Relaxed point defects in WZr3N6 (Iba2)

Each is one defect in a periodic cell, named by the atoms that it adds and removes. Nearby atoms may have rearranged, and its site needn't be the most stable one. Unless it was free, the lattice is the bulk crystal's, which may come from another functional.

One N vacancy (N47W8Zr24, net moment 1 μB), relaxed in r2SCAN:
79
Lattice="-10.0311 0 0 -10.0311 -10.0317 0 -20.0621 0 10.079" pbc="T T T"
Zr -17.577 -7.904 0.024
Zr -12.526 -7.139 0.058
Zr -7.566 -2.874 0.095
Zr -2.565 -2.122 0.066
Zr -4.992 -0.01 0.448
Zr -10.035 -5.021 0.482
N -18.985 -9.046 1.131
N -13.378 -8.768 1.168
N -18.371 -6.26 1.179
N -13.929 -5.951 1.177
N -16.196 -4.072 1.181
N -11.742 -3.739 1.213
N -6.698 -1.235 1.162
N -11.178 -0.927 1.189
N -16.255 -8.625 1.62
N -11.207 -6.435 1.57
N -8.886 -3.56 1.612
N -13.898 -1.438 1.578
Zr -19.669 -7.531 2.434
Zr -10.473 -2.519 2.428
Zr -14.581 -7.504 2.455
Zr -15.534 -2.502 2.458
W -22.508 -9.978 2.633
W -17.416 -9.888 2.582
W -12.594 -4.902 2.642
W -17.522 -5.132 2.675
N -21.322 -8.701 3.322
N -16.285 -6.378 3.302
N -13.833 -3.679 3.32
N -23.918 -9.29 3.81
N -18.475 -8.839 3.836
N -18.886 -5.843 3.815
N -21.276 -4.288 3.844
N -16.382 -0.864 3.817
N -23.472 -6.331 3.871
N -16.687 -3.763 3.877
N -11.658 -1.3 3.87
Zr -15.056 -5.038 4.672
Zr -10.078 -0.032 4.695
Zr -22.64 -7.94 5.09
Zr -17.601 -7.169 5.125
Zr -22.542 -2.926 5.112
Zr -17.493 -2.185 5.199
Zr -20.056 -5.016 5.491
Zr -15.062 -0.002 5.478
N -31.22 -9.088 6.193
N -26.793 -8.8 6.225
N -21.808 -6.284 6.242
N -26.197 -6.02 6.181
N -23.992 -4.057 6.195
N -23.38 -1.267 6.224
N -18.979 -1.013 6.168
N -18.382 -3.801 6.256
N -23.927 -8.646 6.622
N -28.938 -6.457 6.622
N -21.258 -3.635 6.655
N -16.229 -1.411 6.669
Zr -30.538 -7.553 7.478
Zr -25.508 -7.518 7.482
Zr -24.647 -2.542 7.494
Zr -19.66 -2.506 7.492
W -27.58 -9.963 7.711
W -22.564 -5.135 7.682
W -27.599 -4.932 7.737
W -22.57 -0.112 7.684
N -28.868 -8.709 8.346
N -23.854 -6.356 8.377
N -26.334 -3.686 8.373
N -21.315 -1.345 8.368
N -36.298 -9.261 8.864
N -31.732 -8.744 8.886
N -26.72 -6.317 8.884
N -31.28 -5.784 8.864
N -28.925 -4.253 8.879
N -23.478 -3.719 8.915
N -28.48 -1.303 8.886
N -23.904 -0.775 8.854
Zr -30.104 -10.018 9.69
Zr -25.082 -5.01 9.705
